Relaxed structures from a DFT study of these cases:
- an O vacancy with added N near the interface of amorphous HfO2 on amorphous InGa3Zn2O8
- an O vacancy near the interface of amorphous HfO2 on amorphous InGa3Zn2O8

They can include metastable forms and reference structures, such as a clean host or a free molecule. Learned potentials proposed many of the starting structures, and made any amorphous part.

A periodic cell (Ga30Hf40In10NO159Zn20, charge +4, net moment 1 μB), relaxed in HSE06:
260
Lattice="11 0 0 0 11 0 0 0 25.96" pbc="T T T"
Ga 0.895 4.942 0.163
O 0.617 1.418 0.448
Ga 1.841 9.385 0.566
O 4.416 10.961 0.642
O 4.548 5.769 0.755
O 0.598 8.058 0.82
Zn 4.845 1.871 0.94
O 10.29 5.884 0.945
O 3.476 8.482 0.919
In 9.718 2.458 1.049
O 7.741 9.971 1.338
O 1.842 5.605 1.654
O 7.229 5.866 1.71
Zn 7.32 0.849 1.767
Zn 7.135 7.971 1.773
In 9.799 9.84 1.885
O 1.011 10.373 1.95
Zn 5.729 4.583 2.03
O 3.187 1.97 2.066
Ga 4.563 9.786 2.1
Ga 1.408 1.316 2.165
O 6.223 2.63 2.174
Zn 2.675 3.846 2.253
Ga 0.49 6.827 2.293
In 3.476 6.818 2.424
O 9.103 7.822 2.364
O 9.384 0.89 2.482
O 8.922 3.695 2.533
Ga 8.937 5.571 2.524
O 0.803 3.131 2.551
O 5.288 8.097 2.836
O 5.809 0.063 3.019
O 1.696 7.885 3.219
O 4.112 4.77 3.272
O 3.366 10.217 3.442
Zn 4.108 1.077 3.627
Zn 7.551 2.908 3.643
O 10.6 5.792 3.558
Ga 1.552 9.716 3.708
Ga 0.273 4.134 4.01
O 1.151 0.753 4.065
O 10.234 9.666 4.115
O 8.172 6.041 4.272
In 10.049 0.822 4.51
In 9.014 7.937 4.5
Ga 6.715 10.629 4.529
O 3.619 6.885 4.693
Ga 5.484 7.834 4.692
O 7.091 8.873 4.757
O 7.974 0.98 4.953
O 10.249 2.97 5.042
Ga 3.521 5.006 5.021
O 3.663 2.11 5.139
O 1.71 4.647 5.12
O 6.667 3.567 5.193
Ga 7.267 5.224 5.594
O 1.645 9.375 5.575
O 5.903 6.41 5.763
In 1.95 1.288 5.93
Ga 2.738 7.983 5.875
O 5.818 0.194 6.045
Zn 5.064 2.887 6.151
O 4.51 8.668 6.286
O 9.699 7.821 6.486
Zn 10.921 9.321 6.452
O 10.781 0.339 6.565
Ga 7.396 1.136 6.751
Ga 10.362 3.252 6.838
O 3.944 4.497 6.779
Zn 1.547 5.16 7.052
Ga 4.669 10.307 7.149
O 1.087 2.66 7.249
O 3.002 0.104 7.349
O 8.075 5.213 7.282
O 1.997 7.101 7.296
O 10.671 4.951 7.449
Zn 5.407 7.188 7.416
O 6.223 2.261 7.622
O 8.993 2.262 7.636
Ga 9.511 6.382 7.589
O 8.232 10.682 7.659
Ga 9.847 0.482 8.179
O 7.012 7.594 8.492
In 7.535 3.681 8.609
Ga 7.402 9.361 8.645
O 0.207 9.745 8.617
Ga 4.04 4.553 8.69
O 5.695 10.19 8.716
Ga 2.012 10.287 8.686
O 4.344 6.593 8.908
Zn 1.713 2.358 8.967
Ga 2.585 7.207 9.069
O 3.66 2.744 9.207
O 2.244 5.2 9.21
O 3.279 9.062 9.158
Zn 5.385 1.636 9.318
O 5.786 4.554 9.32
O 9.911 6.985 9.343
O 1.887 0.583 9.95
O 9.808 0.848 10.004
Ga 10.643 8.611 10.021
O 7.133 2.262 10.142
In 6.188 6.459 10.077
O 8.676 9.302 10.082
O 1.335 7.674 10.398
Ga 4.52 9.8 10.392
O 8.109 5.011 10.494
O 0.966 2.899 10.716
O 4.69 0.574 10.784
Ga 9.636 5.927 10.802
Ga 1.686 4.601 10.871
Ga 8.269 1.113 10.973
Zn 0.399 0.314 11.085
O 5.939 8.693 11.05
In 3.172 1.923 11.253
O 0.089 5.206 11.628
Ga 7.611 9.23 11.559
Zn 7.312 3.673 11.703
O 3.273 4.028 11.651
O 0.116 9.359 11.834
O 5.27 6.299 11.889
O 3.47 9.122 12.017
Ga 1.754 8.243 12.181
O 7.431 10.921 12.16
N 9.288 7.213 12.317
O 8.482 2.228 12.44
In 10.462 2.939 12.398
Ga 4.554 4.821 12.619
O 8.09 7.741 12.591
Zn 5.069 8.004 12.72
O 0.069 1.001 12.822
O 2.803 1.052 13.031
O 5.973 3.695 13.004
O 2.089 6.539 12.961
O 9.991 7.121 13.399
O 1.179 3.523 13.528
Zn 10.356 10.301 13.505
Zn 3.243 10.252 13.629
O 9.631 4.359 13.749
Hf 0.474 5.369 13.848
Hf 7.168 0.929 14.093
O 1.976 8.699 14.241
O 4.347 5.251 14.444
Hf 1.507 1.623 14.465
O 4.931 8.063 14.633
O 8.734 10.743 14.553
Hf 3.155 6.974 14.781
O 5.47 1.964 14.946
Zn 8.622 6.624 14.935
Hf 5.782 3.975 15.117
O 6.065 10.568 15.154
O 0.346 10.852 15.211
O 10.683 2.278 15.339
O 8.101 2.164 15.381
O 7.417 5.1 15.426
O 1.755 5.644 15.389
O 2.934 10.951 15.445
O 10.279 5.778 15.636
O 2.577 2.66 15.745
Hf 9.357 3.86 15.786
Hf 9.632 0.787 16.082
O 8.015 7.978 16.08
Hf 4.651 0.688 16.349
Hf 6.158 8.798 16.315
Hf 1.448 9.47 16.256
O 2.654 7.713 16.625
O 10.957 8.079 16.766
O 0.154 3.987 17.125
O 5.533 3.991 17.097
Hf 0.75 6.203 17.107
O 5.495 7.197 17.429
O 4.729 9.786 17.379
Hf 2.004 3.13 17.524
O 10.062 10.384 17.525
O 8.544 4.352 17.591
O 6.079 1.167 17.713
O 9.524 1.882 17.85
Hf 6.884 5.608 17.839
Hf 9.091 8.525 17.805
O 7.362 9.657 17.925
O 3.625 1.84 17.979
O 2.196 10.063 17.954
O 2.324 5.048 18.065
Hf 3.669 8.148 18.44
O 1.094 1.641 18.561
O 8.235 6.869 18.685
Hf 5.402 2.838 18.867
Hf 10.077 3.674 18.902
O 10.796 5.784 18.897
O 1.706 7.611 19.076
Hf 10.284 0.509 19.208
Hf 6.652 0.072 19.378
Hf 2.799 0.451 19.41
O 6.159 4.79 19.459
O 10.126 8.425 19.58
O 3.91 6.538 19.699
O 7.073 2.151 19.85
Hf 1.835 5.723 19.98
O 3.61 9.505 20.014
O 4.79 0.986 20.055
O 8.562 10.837 20.129
O 0.885 3.885 20.183
O 8.865 4.554 20.203
O 0.894 10.759 20.23
O 4.263 3.479 20.434
O 9.996 2.134 20.452
Hf 9.483 6.504 20.453
Hf 0.879 8.78 20.607
O 6.304 9.84 21.009
O 2.446 1.636 21.125
Hf 4.786 5.373 21.198
O 0.427 6.78 21.321
Hf 7.682 3.345 21.369
O 8.136 7.715 21.352
Hf 0.661 2.371 21.561
O 2.722 5.638 21.774
Hf 4.49 9.087 21.874
Hf 8.232 9.661 21.863
Hf 4.287 2.051 22.029
O 6.66 4.95 22.015
O 5.378 7.226 22.038
O 10.365 9.48 22
O 2.377 8.466 22.058
O 9.147 5.663 22.421
O 4.275 0 22.533
O 6.293 2.202 22.518
O 4.28 4.007 22.905
O 8.765 2.856 22.981
Hf 7.297 6.712 22.96
Hf 1.724 6.833 23.107
O 0.556 3.539 23.151
O 0.502 1 23.253
O 7.321 8.736 23.521
O 8.771 10.803 23.527
Hf 10.759 10.216 23.809
Hf 9.697 4.444 23.917
O 0.448 8.272 24.009
O 4.308 8.949 24.025
O 3.223 1.765 24.055
Hf 7.159 2.221 24.424
O 3.169 6.381 24.424
O 0.37 5.849 24.499
O 5.849 5.984 24.494
Hf 3.979 10.893 24.563
O 6.13 0.343 24.657
Hf 1.323 2.228 24.713
O 8.588 6.517 24.692
Hf 4.199 4.513 24.787
O 1.949 10.387 25.005
O 8.114 3.914 25.129
Hf 7.56 10.005 25.174
O 5.486 3.044 25.41
Hf 10.25 7.412 25.399
Hf 4.698 7.493 25.373
O 9.668 9.442 25.532
O 10.74 3.55 25.552
O 2.394 3.862 25.57
Zn 7.278 5.499 25.807
O 8.228 1.273 25.914
O 6.361 8.404 25.951

A periodic cell (Ga30Hf40In10NO159Zn20, charge +4, net moment 1 μB), relaxed in HSE06:
260
Lattice="11 0 0 0 11 0 0 0 25.96" pbc="T T T"
O 6.33 8.427 0.011
Ga 0.861 4.959 0.186
O 0.559 1.414 0.459
Ga 1.823 9.373 0.581
O 4.423 10.96 0.645
O 4.525 5.768 0.757
O 0.597 8.034 0.803
Zn 4.827 1.877 0.931
O 3.463 8.483 0.93
In 9.639 2.458 1.018
O 10.261 5.896 0.963
O 7.729 9.963 1.368
O 1.818 5.624 1.672
O 7.221 5.875 1.712
Zn 7.287 0.846 1.782
Zn 7.134 7.97 1.779
In 9.788 9.856 1.902
O 3.165 1.968 2.046
Zn 5.719 4.591 2.045
O 0.986 10.37 1.956
Ga 4.564 9.786 2.098
Ga 1.377 1.334 2.159
O 6.204 2.636 2.174
Zn 2.664 3.853 2.228
Ga 0.464 6.85 2.306
In 3.455 6.824 2.425
O 9.124 7.845 2.384
O 9.365 0.901 2.485
O 8.908 3.699 2.531
Ga 8.93 5.571 2.528
O 0.803 3.147 2.558
O 5.289 8.102 2.828
O 5.804 0.072 3.029
O 1.676 7.905 3.232
O 4.101 4.764 3.26
O 3.367 10.229 3.434
Zn 4.097 1.093 3.608
Zn 7.541 2.915 3.636
O 10.587 5.804 3.571
Ga 1.559 9.741 3.71
Ga 0.276 4.152 4.008
O 1.154 0.773 4.059
O 10.223 9.692 4.167
O 8.163 6.059 4.269
In 10.058 0.859 4.507
In 9.016 7.944 4.519
Ga 6.724 10.642 4.529
O 3.624 6.883 4.669
Ga 5.493 7.838 4.676
O 7.096 8.885 4.757
O 7.989 0.994 4.951
O 10.243 3 5.049
Ga 3.52 5.004 5.008
O 3.671 2.131 5.124
O 1.709 4.665 5.117
O 6.669 3.587 5.18
Ga 7.274 5.237 5.598
O 1.664 9.402 5.575
O 5.916 6.429 5.763
Ga 2.741 7.99 5.841
In 1.958 1.324 5.927
O 5.847 0.216 6.052
Zn 5.083 2.893 6.136
O 4.514 8.678 6.242
Zn 10.917 9.367 6.401
O 9.702 7.854 6.515
O 10.822 0.389 6.566
Ga 7.446 1.136 6.75
Ga 10.367 3.296 6.842
O 3.969 4.508 6.753
Zn 1.54 5.182 7.04
Ga 4.68 10.306 7.115
O 1.105 2.721 7.235
O 3.039 0.149 7.332
O 8.102 5.212 7.279
O 2.016 7.106 7.264
Zn 5.454 7.248 7.403
O 10.672 4.99 7.476
O 6.285 2.285 7.596
Ga 9.503 6.42 7.631
O 9.033 2.278 7.661
O 8.291 10.706 7.676
Ga 9.91 0.5 8.204
O 7.124 7.564 8.439
In 7.579 3.699 8.62
Ga 7.488 9.335 8.619
O 0.236 9.811 8.615
O 5.749 10.064 8.636
Ga 4.067 4.605 8.651
Ga 2.044 10.352 8.675
O 4.388 6.638 8.884
Zn 1.694 2.457 8.967
Ga 2.619 7.237 9.025
O 3.69 2.78 9.125
O 3.292 9.091 9.089
Zn 5.457 1.669 9.229
O 2.276 5.234 9.204
O 5.814 4.573 9.265
O 9.914 7.018 9.397
O 1.919 0.667 9.929
O 9.857 0.89 10.04
In 6.269 6.458 10.028
Ga 10.697 8.657 10.005
O 8.733 9.336 10.082
O 7.16 2.333 10.174
Ga 4.612 9.758 10.29
O 1.376 7.697 10.359
O 4.781 0.546 10.602
O 8.088 5.081 10.59
O 0.935 2.982 10.703
Ga 1.692 4.678 10.883
Ga 9.608 6.013 10.898
Ga 8.293 1.165 10.965
O 6.05 8.682 11.006
Zn 0.466 0.413 11.122
In 3.332 1.956 11.092
O 3.29 4.046 11.597
O 0.083 5.269 11.649
Ga 7.676 9.298 11.566
Zn 7.325 3.71 11.821
O 5.345 6.285 11.824
O 0.232 9.449 11.771
O 3.575 9.116 11.899
Ga 1.843 8.264 12.121
O 7.464 10.985 12.166
In 10.541 2.963 12.401
O 8.565 2.244 12.454
Ga 4.609 4.821 12.543
N 9.327 7.317 12.453
Zn 5.141 7.98 12.651
O 8.248 8.003 12.78
O 0.338 1.09 12.946
O 3.195 1.121 12.906
O 2.055 6.561 12.924
O 5.914 3.642 13.065
O 10.23 7.381 13.399
O 1.232 3.64 13.545
Zn 3.383 10.289 13.496
Zn 10.545 10.312 13.465
O 9.672 4.362 13.733
Hf 0.405 5.474 13.86
Hf 7.422 0.963 14.123
O 2.221 8.742 14.133
Hf 1.992 1.908 14.297
O 4.254 5.299 14.308
O 8.911 10.766 14.54
O 4.995 7.995 14.55
Hf 3.16 6.95 14.731
O 5.814 1.93 15.073
O 6.211 10.534 15.135
Hf 5.355 3.863 15.242
O 0.267 10.392 15.226
O 2.972 0.124 15.276
O 8.64 2.187 15.289
O 1.71 5.653 15.368
Zn 9.672 7.875 15.379
O 3.243 2.92 15.53
O 7.097 4.916 15.607
O 10.162 5.943 15.614
Hf 8.985 4.202 15.724
O 0.738 1.838 15.878
Hf 9.986 0.774 16.08
Hf 6.082 8.71 16.18
Hf 1.735 9.48 16.171
Hf 4.737 0.609 16.294
O 8.077 8.242 16.301
O 2.761 7.626 16.617
O 0.207 8.088 16.566
O 0.006 4.033 16.968
O 4.51 9.667 17.009
Hf 0.717 6.18 17.105
Hf 1.89 3.007 17.217
O 5.327 3.978 17.241
O 5.489 7.115 17.389
O 9.752 10.349 17.542
O 8.478 4.334 17.673
O 5.936 1.075 17.814
O 9.626 1.841 17.84
O 3.503 1.805 17.898
Hf 6.786 5.5 17.88
O 2.089 10.232 17.919
O 2.178 4.851 18.049
Hf 8.605 8.735 18.241
O 6.794 9.512 18.216
Hf 3.74 7.995 18.441
O 1.059 1.844 18.693
O 8.085 6.825 18.78
Hf 5.248 2.796 18.926
Hf 10.116 3.634 18.853
O 10.765 5.752 18.886
O 1.738 7.547 19.057
Hf 10.195 0.475 19.216
Hf 2.664 0.545 19.379
Hf 6.454 0.059 19.541
O 6.17 4.639 19.567
O 3.921 6.374 19.628
O 10.099 8.338 19.588
O 6.98 2.069 19.881
O 3.772 9.436 19.902
Hf 1.799 5.628 19.964
O 8.485 10.572 19.979
O 4.627 1.01 20.111
O 8.881 4.471 20.21
O 0.838 10.71 20.163
O 0.703 3.945 20.367
O 9.879 2.029 20.477
O 4.125 3.48 20.475
Hf 9.454 6.427 20.458
Hf 0.825 8.726 20.566
O 2.317 1.638 21.195
Hf 4.748 5.342 21.245
O 6.275 9.929 21.244
Hf 7.602 3.35 21.319
O 0.402 6.759 21.316
O 8.116 7.711 21.353
Hf 0.53 2.358 21.601
O 2.697 5.666 21.762
Hf 4.425 9.085 21.873
Hf 8.218 9.635 21.936
O 5.346 7.234 22.018
O 2.341 8.474 22.012
O 10.348 9.506 22
Hf 4.161 2.056 22.081
O 6.619 4.941 22.069
O 9.114 5.661 22.421
O 6.193 2.206 22.513
O 4.136 10.994 22.541
O 4.212 4.023 22.939
O 8.681 2.879 22.964
Hf 7.284 6.696 22.966
Hf 1.691 6.835 23.099
O 0.486 3.528 23.206
O 0.454 1.004 23.308
O 7.395 8.688 23.592
O 8.755 10.818 23.554
Hf 10.745 10.211 23.828
Hf 9.649 4.437 23.934
O 0.413 8.264 23.998
O 4.288 8.942 24.028
O 3.184 1.772 24.102
Hf 7.102 2.204 24.391
O 3.143 6.391 24.423
O 0.35 5.85 24.507
O 5.835 5.992 24.509
O 6.095 0.323 24.618
Hf 3.941 10.883 24.57
Hf 1.279 2.246 24.74
O 8.585 6.434 24.701
Hf 4.16 4.525 24.822
O 1.922 10.366 25.018
O 8.103 3.847 25.184
Hf 7.543 10.024 25.211
O 5.458 3.046 25.403
Hf 10.222 7.407 25.4
Hf 4.684 7.498 25.378
O 10.708 3.569 25.584
O 2.365 3.872 25.613
O 9.653 9.437 25.552
Zn 7.254 5.452 25.815
O 8.16 1.229 25.912

A periodic cell (Ga30Hf40In10NO159Zn20, charge +3), relaxed in HSE06:
260
Lattice="11 0 0 0 11 0 0 0 25.96" pbc="T T T"
Ga 0.893 4.938 0.149
O 0.62 1.42 0.451
Ga 1.836 9.381 0.564
O 4.407 10.954 0.646
O 4.54 5.767 0.755
O 0.595 8.05 0.812
Zn 4.838 1.864 0.949
O 10.287 5.879 0.935
O 3.471 8.476 0.918
In 9.723 2.453 1.059
O 7.728 9.97 1.334
O 1.838 5.59 1.646
O 7.213 5.855 1.709
Zn 7.316 0.847 1.772
Zn 7.119 7.965 1.78
In 9.784 9.832 1.878
O 1.003 10.367 1.942
Zn 5.717 4.573 2.031
O 3.179 1.961 2.079
Ga 4.544 9.78 2.111
Ga 1.401 1.301 2.175
O 6.221 2.62 2.173
Zn 2.659 3.837 2.267
Ga 0.482 6.808 2.282
In 3.467 6.811 2.427
O 9.081 7.8 2.36
O 9.371 0.887 2.49
O 8.912 3.697 2.528
Ga 8.921 5.574 2.53
O 0.794 3.116 2.566
O 5.276 8.09 2.844
O 5.79 0.052 3.033
O 1.685 7.866 3.206
O 4.097 4.765 3.278
O 3.335 10.197 3.445
Zn 4.083 1.053 3.645
Zn 7.551 2.907 3.646
O 10.592 5.778 3.553
Ga 1.507 9.691 3.713
Ga 0.26 4.12 4.027
O 1.135 0.732 4.072
O 10.241 9.647 4.059
O 8.161 6.036 4.277
In 10.038 0.785 4.528
In 9.025 7.927 4.507
Ga 6.7 10.62 4.545
O 3.608 6.884 4.702
Ga 5.482 7.829 4.704
O 7.093 8.863 4.746
O 7.967 0.958 4.97
O 10.234 2.945 5.044
Ga 3.509 5.008 5.032
O 1.697 4.652 5.131
O 3.647 2.06 5.173
O 6.643 3.571 5.174
Ga 7.258 5.218 5.604
O 1.608 9.341 5.578
O 5.9 6.412 5.779
Ga 2.736 7.98 5.896
In 1.932 1.22 5.951
O 5.812 0.172 6.067
Zn 5.056 2.87 6.155
O 4.505 8.659 6.297
O 9.707 7.781 6.484
O 10.765 0.278 6.588
Zn 10.945 9.252 6.586
Ga 7.403 1.114 6.777
Ga 10.351 3.221 6.845
O 3.952 4.489 6.773
Zn 1.524 5.172 7.067
O 1.072 2.617 7.24
Ga 4.651 10.296 7.171
O 8.06 5.198 7.288
O 1.982 7.113 7.321
O 2.962 0.033 7.371
O 10.654 4.925 7.436
Zn 5.395 7.177 7.439
O 8.983 2.23 7.636
O 6.222 2.252 7.619
Ga 9.499 6.363 7.625
O 8.217 10.657 7.69
Ga 9.845 0.426 8.218
O 6.99 7.597 8.518
In 7.537 3.662 8.626
Ga 4.037 4.545 8.688
Ga 7.374 9.363 8.712
O 0.163 9.696 8.698
Ga 1.973 10.229 8.741
O 5.668 10.199 8.739
Zn 1.728 2.329 8.947
O 4.324 6.575 8.923
Ga 2.557 7.192 9.111
O 3.669 2.731 9.186
O 2.227 5.179 9.19
O 3.268 9.032 9.207
Zn 5.384 1.609 9.317
O 5.78 4.543 9.319
O 9.876 6.952 9.356
O 1.906 0.574 9.946
O 9.81 0.874 10.021
O 7.126 2.214 10.14
In 6.187 6.443 10.094
O 8.64 9.354 10.133
Ga 10.548 8.559 10.203
Ga 4.514 9.797 10.427
O 8.097 4.944 10.473
O 1.307 7.646 10.451
O 1.001 2.858 10.704
O 4.689 0.575 10.81
Ga 1.677 4.575 10.853
Ga 9.582 5.917 10.864
Ga 8.264 1.077 10.995
Zn 0.419 0.379 11.101
O 5.947 8.696 11.063
In 3.172 1.927 11.245
O 3.276 4.031 11.63
O 0.081 5.137 11.602
Zn 7.27 3.639 11.683
Ga 7.624 9.186 11.651
O 5.256 6.302 11.897
O 0.24 9.486 11.868
O 3.486 9.137 12.044
N 9.482 7.366 12.111
Ga 1.757 8.261 12.211
O 7.423 10.905 12.197
In 10.426 3 12.375
O 8.453 2.224 12.452
Ga 4.524 4.833 12.629
O 8.165 7.681 12.567
Zn 5.075 8.009 12.727
O 0.027 1.072 12.831
O 2.78 1.075 13.034
O 5.947 3.7 12.992
O 2.152 6.548 12.957
O 10.204 7.217 13.289
O 1.151 3.577 13.513
Zn 10.406 10.314 13.516
Zn 3.241 10.285 13.627
O 9.597 4.431 13.711
Hf 0.443 5.474 13.809
Hf 7.194 0.938 14.095
O 1.992 8.703 14.257
Hf 1.47 1.73 14.415
O 4.355 5.247 14.461
O 4.961 8.059 14.643
O 8.771 10.768 14.569
Zn 8.664 6.731 14.696
Hf 3.176 6.977 14.785
O 5.485 1.963 14.936
Hf 5.817 3.981 15.099
O 6.099 10.571 15.17
O 0.39 10.922 15.22
O 10.663 2.345 15.332
O 8.103 2.203 15.378
O 7.431 5.138 15.406
O 1.741 5.677 15.368
O 3.01 10.899 15.462
O 10.263 5.835 15.614
O 2.58 2.664 15.739
Hf 9.341 3.938 15.749
O 8.033 7.949 16.04
Hf 9.652 0.834 16.082
Hf 1.482 9.502 16.234
Hf 4.68 0.69 16.338
Hf 6.189 8.795 16.308
O 2.678 7.726 16.631
O 10.987 8.105 16.753
O 0.158 4.017 17.116
O 5.555 3.996 17.08
Hf 0.752 6.218 17.08
O 5.507 7.207 17.427
O 4.785 9.796 17.425
Hf 2.008 3.139 17.512
O 10.074 10.401 17.512
O 8.552 4.36 17.583
O 6.107 1.186 17.709
Hf 6.901 5.625 17.802
Hf 9.12 8.521 17.759
O 9.526 1.885 17.869
O 7.402 9.657 17.906
O 3.64 1.858 17.972
O 2.229 10.07 17.95
O 2.331 5.058 18.052
Hf 3.686 8.17 18.43
O 1.1 1.652 18.553
O 8.252 6.879 18.668
Hf 5.42 2.852 18.85
Hf 10.082 3.68 18.884
O 10.807 5.801 18.89
O 1.717 7.628 19.076
Hf 10.279 0.504 19.208
Hf 6.652 0.065 19.354
Hf 2.809 0.461 19.396
O 6.163 4.811 19.432
O 10.133 8.442 19.563
O 3.916 6.55 19.691
O 7.077 2.156 19.853
O 4.798 0.986 20.047
Hf 1.838 5.736 19.96
O 3.602 9.514 20.026
O 8.555 10.846 20.13
O 0.89 3.895 20.176
O 8.873 4.559 20.194
O 0.902 10.769 20.223
O 4.281 3.481 20.425
Hf 9.486 6.513 20.432
O 10.002 2.139 20.452
Hf 0.887 8.789 20.593
O 6.301 9.832 20.993
O 2.456 1.642 21.122
Hf 4.792 5.378 21.173
O 0.426 6.79 21.312
O 8.141 7.716 21.348
Hf 7.697 3.346 21.361
Hf 0.67 2.38 21.548
O 2.724 5.641 21.759
Hf 4.49 9.089 21.869
Hf 8.226 9.662 21.852
Hf 4.299 2.05 22.016
O 6.663 4.95 21.999
O 5.38 7.226 22.032
O 10.361 9.49 21.99
O 2.376 8.47 22.062
O 9.146 5.658 22.414
O 4.285 0.001 22.535
O 6.301 2.203 22.52
O 4.279 4.002 22.896
Hf 7.295 6.708 22.949
O 8.77 2.85 22.98
O 0.556 3.537 23.147
Hf 1.722 6.832 23.092
O 0.501 0.997 23.247
O 7.311 8.735 23.512
O 8.763 10.799 23.525
Hf 10.752 10.215 23.799
Hf 9.695 4.442 23.909
O 0.439 8.27 23.998
O 4.306 8.949 24.026
O 3.22 1.76 24.055
Hf 7.159 2.222 24.425
O 3.165 6.378 24.417
O 0.367 5.848 24.489
O 5.843 5.98 24.488
Hf 3.977 10.892 24.563
O 6.127 0.341 24.664
Hf 1.32 2.221 24.708
O 8.581 6.522 24.686
Hf 4.197 4.507 24.776
O 1.946 10.383 25.003
O 8.103 3.922 25.115
Hf 7.553 9.997 25.169
O 5.48 3.039 25.412
Hf 10.247 7.41 25.391
Hf 4.691 7.487 25.371
O 10.733 3.545 25.549
O 9.661 9.439 25.53
O 2.389 3.859 25.555
Zn 7.273 5.505 25.805
O 8.23 1.278 25.915
O 6.361 8.391 25.948
